Relaxed surfaces of La2Re3O9 (P63/m)

Miller indices refer to the conventional cell with roughly a = 5.6 Å, c = 13.6 Å. A slab's termination, or an adsorbate's site, needn't be the most stable one. Unless it was free, the lattice is the bulk crystal's, which may come from another functional.

A (10-10) slab (12 La, 54 O and 18 Re atoms), relaxed in r2SCAN:
84
Lattice="5.6522 0 0 0 13.4087 0 0 0 31.3407" pbc="T T F"
O 1.415 6.028 8.103
O 5.365 2.66 8.445
O 1.803 8.627 8.469
Re 2.746 7.051 8.698
O 4.481 7.806 8.939
O 0.09 12.003 8.962
La 5.616 4.549 9.375
Re 0.321 8.639 9.718
La 5.448 1.046 9.807
O 3.298 5.667 9.861
Re 5.438 10.799 10.222
O 3.116 0.655 10.264
O 1.682 3.302 10.423
O 3.668 10.482 10.486
O 4.313 3.255 11.061
O 1.267 10.022 11.115
Re 2.83 4.604 11.494
O 5.29 7.985 11.482
Re 2.764 2.086 11.584
O 5.305 12.217 11.714
La 2.959 8.312 11.799
La 2.709 12.199 11.792
O 1.329 5.813 11.946
O 1.168 0.975 12.074
O 3.992 5.854 12.561
O 3.885 0.924 12.809
O 2.52 3.443 13.13
Re 0.039 6.768 13.084
Re 5.609 0.018 13.328
O 3.159 10.213 13.323
O 1.66 7.771 13.798
O 1.613 12.511 13.988
O 4.402 7.813 14.296
O 4.374 12.505 14.614
La 2.813 5.277 14.706
O 0.34 5.646 14.701
O 0.299 1.181 14.868
La 2.806 1.55 14.933
Re 2.854 8.928 14.899
Re 2.834 11.346 15.015
O 4.332 3.401 15.385
O 1.264 10.108 15.455
O 1.553 3.404 15.915
O 4.137 10.105 15.986
Re 5.636 4.641 16.356
La 0.012 8.253 16.437
Re 5.615 2.223 16.471
O 2.518 7.883 16.501
La 0.004 11.98 16.666
O 2.479 12.349 16.671
O 4.096 5.801 16.757
O 4.068 1.108 17.074
O 1.205 5.806 17.383
O 1.158 1.067 17.573
O 5.31 3.508 18.048
Re 2.861 6.722 18.043
O 0.298 10.148 18.241
Re 2.779 0.063 18.287
O 4.585 7.629 18.561
O 4.478 12.558 18.811
O 1.649 7.68 19.297
O 1.488 12.518 19.425
La 5.511 1.607 19.572
La 0.109 5.495 19.579
O 3.165 5.513 19.656
Re 0.053 8.79 19.786
O 3.179 1.282 19.887
Re 5.641 11.309 19.877
O 1.551 3.319 20.255
O 4.157 9.96 20.31
O 4.801 3.777 20.885
O 1.136 10.006 20.948
Re 3.032 4.094 21.148
O 5.354 7.359 21.107
O 5.172 12.371 21.511
La 3.022 7.75 21.564
Re 2.498 1.934 21.652
La 2.854 11.253 21.997
O 3.99 1.102 22.431
O 2.727 5.298 22.409
Re 0.073 0.347 22.673
O 1.016 1.923 22.903
O 3.105 9.364 22.926
O 1.404 12.732 23.269

A (0001) slab (8 La, 36 O and 12 Re atoms, net moment 4 μB), relaxed in r2SCAN with the first 22 atoms held:
56
Lattice="5.6522 0 0 0 9.7899 0 0 0 29.0487" pbc="T T F"
Re 0 3.263 12.387
Re 2.826 8.158 12.387
La 2.826 1.632 13.032
La 0 6.527 13.032
O 5.267 1.683 13.51
O 1.561 3.72 13.51
O 4.476 4.387 13.51
O 2.441 6.578 13.51
O 4.387 8.615 13.51
O 1.65 9.282 13.51
Re 0 0 14.524
Re 2.826 4.895 14.524
O 4.002 0.508 15.538
O 1.265 1.175 15.538
O 3.211 3.212 15.538
O 1.176 5.403 15.538
O 4.091 6.07 15.538
O 0.385 8.107 15.538
La 0 3.263 16.016
La 2.826 8.158 16.016
Re 2.826 1.632 16.662
Re 0 6.527 16.662
O 2.25 0.1 8.546
O 1.274 7.576 8.496
O 4.344 4.065 8.845
Re 0.383 9.358 8.823
O 1.307 3.821 8.882
O 4.294 8.495 8.948
O 5.472 1.429 9.123
La 2.909 2.18 9.296
La 5.191 6.225 9.336
Re 2.532 8.441 9.885
Re 5.639 3.15 9.951
O 3.786 7.03 11.068
O 1.328 2.207 11.2
O 0.175 4.871 11.156
O 1.226 7.604 11.219
O 3.264 9.776 11.227
O 4.069 2.777 11.252
O 4.409 2.118 17.796
O 1.498 2.688 17.849
O 5.214 4.909 17.822
O 1.6 7.081 17.829
O 2.651 0.024 17.893
O 4.692 7.655 17.981
Re 2.839 1.745 19.098
Re 0.294 6.244 19.163
La 3.287 8.46 19.712
La 5.569 2.715 19.753
O 3.007 3.465 19.926
O 4.184 6.19 20.1
O 4.134 0.83 20.204
O 1.519 1.074 20.167
Re 2.443 5.327 20.226
O 0.576 4.795 20.503
O 1.553 7.108 20.553

A (10-12) slab (12 La, 54 O and 18 Re atoms, net moment 1.9 μB), relaxed in r2SCAN with the first 28 atoms held:
84
Lattice="5.6522 0 0 0 16.6022 0 0 0 27.1331" pbc="T T F"
Re 2.826 15.48 11.773
O 1.561 2.654 11.945
La 0 7.7 12.154
O 0.333 5.232 12.381
O 2.441 8.116 12.395
O 0.385 10.656 12.355
O 2.493 13.541 12.37
La 2.826 11.072 12.596
O 1.265 16.118 12.805
Re 0 3.293 12.977
O 4.002 15.725 13.344
O 5.267 1.453 13.59
La 2.826 1.809 13.914
O 4.091 9.455 14.001
O 4.079 3.964 14.116
O 4.412 12.262 14.122
O 4.476 6.825 14.164
Re 0 10.632 14.294
Re 0 5.254 14.409
Re 2.826 7.943 14.352
Re 0 16.244 14.352
O 1.176 9.061 14.539
O 1.241 3.624 14.582
O 1.574 11.922 14.587
O 1.561 6.431 14.703
La 2.826 14.077 14.79
O 0.385 14.433 15.113
O 1.65 0.161 15.36
O 5.557 16.072 7.455
Re 5.564 1.089 8.229
O 4.595 5.65 8.171
O 2.966 8.119 8.426
O 5.34 11.071 8.427
O 3.245 13.247 8.406
La 3.131 10.702 8.48
La 5.532 13.988 8.71
O 4.07 1.96 8.827
Re 3.076 6.163 9.051
O 1.279 1.887 9.212
O 2.578 4.308 9.552
La 0.166 4.725 9.939
O 1.236 12.389 10.105
O 1.609 15.183 10.127
O 1.273 6.855 10.168
Re 2.844 2.473 10.294
O 1.788 9.817 10.259
Re 2.805 13.522 10.318
Re 2.827 8.114 10.432
Re 0.051 10.83 10.37
O 4.374 14.883 10.534
O 4.468 9.257 10.606
O 3.983 11.901 10.604
O 3.845 6.369 10.824
La 5.634 0.482 11.102
O 3.196 0.742 11.256
O 4.549 2.993 11.309
Re 0 12.604 15.734
O 4.425 16.448 15.876
La 2.774 4.845 16.256
O 5.177 5.349 16.325
O 3.203 7.814 16.33
O 3.077 2.37 16.404
O 5.344 10.62 16.354
La 0.109 7.999 16.493
O 4.095 13.389 16.664
Re 2.846 0.342 16.965
O 1.215 12.796 17.279
O 2.426 15.081 17.385
O 1.505 6.414 17.805
La 5.651 15.558 17.888
O 1.419 0.909 18.243
Re 5.637 5.021 18.187
Re 2.991 7.926 18.246
O 1.429 9.077 18.177
Re 2.833 2.382 18.331
O 1.429 3.774 18.284
O 4.327 6.54 18.398
Re 2.929 13.251 18.399
O 4.028 0.744 18.526
O 4.213 3.751 18.466
La 0.211 11.096 18.604
O 4.063 9.196 18.88
O 4.472 13.851 19.18
O 2.24 12.106 19.553

A (10-12) slab (12 La, 54 O and 18 Re atoms, net moment 1.6 μB), relaxed in r2SCAN with the first 28 atoms held:
84
Lattice="5.6522 0 0 0 16.6022 0 0 0 27.1331" pbc="T T F"
Re 2.826 15.48 11.773
O 1.561 2.654 11.945
La 0 7.7 12.154
O 0.333 5.232 12.381
O 2.441 8.116 12.395
O 0.385 10.656 12.355
O 2.493 13.541 12.37
La 2.826 11.072 12.596
O 1.265 16.118 12.805
Re 0 3.293 12.977
O 4.002 15.725 13.344
O 5.267 1.453 13.59
La 2.826 1.809 13.914
O 4.091 9.455 14.001
O 4.079 3.964 14.116
O 4.412 12.262 14.122
O 4.476 6.825 14.164
Re 0 10.632 14.294
Re 0 5.254 14.409
Re 2.826 7.943 14.352
Re 0 16.244 14.352
O 1.176 9.061 14.539
O 1.241 3.624 14.582
O 1.574 11.922 14.587
O 1.561 6.431 14.703
La 2.826 14.077 14.79
O 0.385 14.433 15.113
O 1.65 0.161 15.36
O 5.56 16.078 7.47
Re 5.562 1.094 8.224
O 4.596 5.65 8.173
O 2.965 8.114 8.424
O 5.346 11.094 8.426
O 3.237 13.242 8.406
La 3.137 10.699 8.483
La 5.531 13.956 8.721
O 4.079 1.971 8.829
Re 3.076 6.164 9.05
O 1.271 1.896 9.207
O 2.582 4.309 9.554
La 0.167 4.725 9.948
O 1.237 12.388 10.12
O 1.603 15.179 10.128
O 1.274 6.855 10.167
Re 2.841 2.476 10.295
O 1.791 9.819 10.257
Re 2.804 13.523 10.321
Re 2.827 8.113 10.434
Re 0.052 10.83 10.374
O 4.374 14.884 10.529
O 4.467 9.259 10.596
O 3.988 11.907 10.604
O 3.847 6.368 10.822
La 5.631 0.475 11.108
O 3.189 0.738 11.241
O 4.548 2.989 11.306
Re 0 12.603 15.737
O 4.424 16.447 15.872
La 2.777 4.849 16.262
O 5.177 5.347 16.322
O 3.209 7.807 16.323
O 5.349 10.622 16.348
O 3.082 2.367 16.401
La 0.106 8.013 16.523
O 4.091 13.38 16.664
Re 2.847 0.341 16.963
O 1.211 12.793 17.282
O 2.421 15.078 17.371
O 1.499 6.413 17.81
La 0.001 15.559 17.89
O 1.422 0.904 18.245
Re 5.642 5.016 18.184
Re 2.994 7.912 18.231
O 1.454 9.097 18.194
Re 2.84 2.377 18.329
O 1.439 3.769 18.284
O 4.337 6.52 18.396
Re 2.917 13.256 18.399
O 4.034 0.736 18.523
O 4.223 3.741 18.464
La 0.204 11.068 18.612
O 4.13 9.192 18.795
O 4.45 13.87 19.179
O 2.242 12.106 19.554

A (11-23) slab (20 La, 90 O and 30 Re atoms, net moment 2 μB), relaxed in r2SCAN with the first 59 atoms held:
140
Lattice="9.7899 0 0 4.8949 15.8642 0 0 0 29.049" pbc="T T F"
Re 9.79 2.646 12.136
Re 6.527 13.14 12.084
Re 8.158 8.016 12.188
O 1.683 3.709 12.352
La 11.422 8.562 12.533
O 6.578 9.172 12.463
O 5.403 11.561 12.478
O 4.902 14.344 12.452
O 5.403 1.16 12.588
O 2.739 6.32 12.597
O 7.058 6.327 12.587
O 10.965 11.514 12.552
O 1.175 1.113 12.663
La 6.527 3.907 12.933
Re 3.263 4.453 13.278
Re 4.895 9.823 13.33
Re 6.527 15.193 13.382
La 13.053 15.739 13.727
O 3.72 2.668 13.997
O 9.282 2.621 14.072
O 8.615 8.132 14.108
La 8.158 11.084 14.128
O 7.051 13.326 14.063
O 12.522 13.319 14.073
O 4.888 5.301 14.209
O 4.387 8.084 14.183
O 13.002 10.474 14.197
O 3.212 0.073 14.308
Re 4.895 1.136 14.525
Re 11.422 11.63 14.473
Re 3.263 6.506 14.576
O 6.578 2.198 14.741
O 9.797 12.834 14.84
La 6.527 7.051 14.921
O 11.473 7.661 14.852
O 6.07 10.004 14.941
O 10.298 10.051 14.866
O 2.163 4.816 14.976
O 7.634 4.81 14.986
O 5.403 15.514 14.977
O 10.965 15.467 15.052
La 1.632 2.397 15.322
Re 8.158 2.942 15.667
Re 9.79 8.313 15.719
Re 11.422 13.683 15.771
La 8.158 14.228 16.116
O 8.615 1.158 16.386
O 4.387 1.111 16.461
O 3.72 6.621 16.497
La 3.263 9.574 16.516
O 7.627 11.809 16.462
O 11.946 11.815 16.452
O 9.783 3.791 16.597
O 9.282 6.574 16.571
O 8.107 8.964 16.586
O 13.002 14.427 16.697
Re 6.527 10.119 16.861
Re 4.895 15.489 16.913
Re 8.158 4.995 16.965
O 2.888 9.173 7.779
O 11.688 6.397 8.25
Re 3.251 7.535 8.528
O 7.133 0.535 9.023
O 9.13 5.218 9.296
O 4.129 5.871 9.319
O 4.916 8.518 9.287
La 8.2 3.056 9.373
O 8.626 11.172 9.537
O 13.223 13.912 9.493
O 3.297 3.259 9.646
O 4.227 11.091 9.745
La 8.38 13.764 9.731
Re 11.669 14.665 9.734
Re 3.219 9.453 9.803
Re 4.821 4.331 9.89
O 10.657 12.997 10.022
O 6.572 5.083 10.086
La 6.417 10.099 10.12
O 9.7 15.819 10.078
O 10.268 2.67 10.207
La 11.234 5.165 10.249
O 7.712 7.881 10.242
O 11.299 10.286 10.235
O 6.362 12.777 10.191
O 5.985 2.64 10.305
Re 8.113 6.006 10.803
Re 6.402 0.816 10.94
Re 9.862 11.253 10.916
La 3.215 1.568 11.352
O 8.565 4.166 11.641
O 9.812 6.903 11.575
La 13.151 12.445 11.565
O 7.474 14.944 11.563
O 11.631 14.761 11.669
O 8.106 1.536 11.774
O 4.441 3.989 11.774
O 3.652 9.556 11.769
O 8.375 12.278 11.897
O 9.215 9.69 11.958
O 1.749 0.628 17.211
La 1.771 5.437 17.215
O 2.654 3.199 17.281
O 6.417 5.94 17.252
O 5.449 8.486 17.29
O 10.254 14.207 17.276
O 11.084 8.33 17.362
O 4.865 11.225 17.411
O 6.093 13.961 17.376
O 7.208 3.22 17.507
La 6.566 0.645 17.786
Re 3.336 1.479 18.102
Re 4.799 6.818 18.179
Re 6.516 12.175 18.238
La 13.155 13.082 18.786
O 14.199 15.531 18.827
O 8.811 15.607 18.843
O 4.125 5.079 18.891
O 8.642 5.278 18.942
O 3.173 7.597 18.922
O 6.925 10.322 18.86
La 7.841 8.239 19.009
O 8.049 13.091 19.016
O 4.947 2.352 19.082
Re 9.803 13.886 19.126
O 9.952 9.672 19.348
La 6.311 4.396 19.369
Re 11.173 8.031 19.372
O 11.528 14.831 19.385
Re 3.232 3.425 19.553
O 10.657 12.272 19.596
O 6.087 6.803 19.678
O 5.493 12.955 19.72
La 6.477 15.162 19.667
O 2.322 1.669 19.865
O 1.661 4.498 19.882
Re 10.203 5.832 19.913
Re 11.347 10.641 20.242
O 12.942 11.313 20.485
O 9.511 7.502 20.553
O 11.721 8.928 20.969
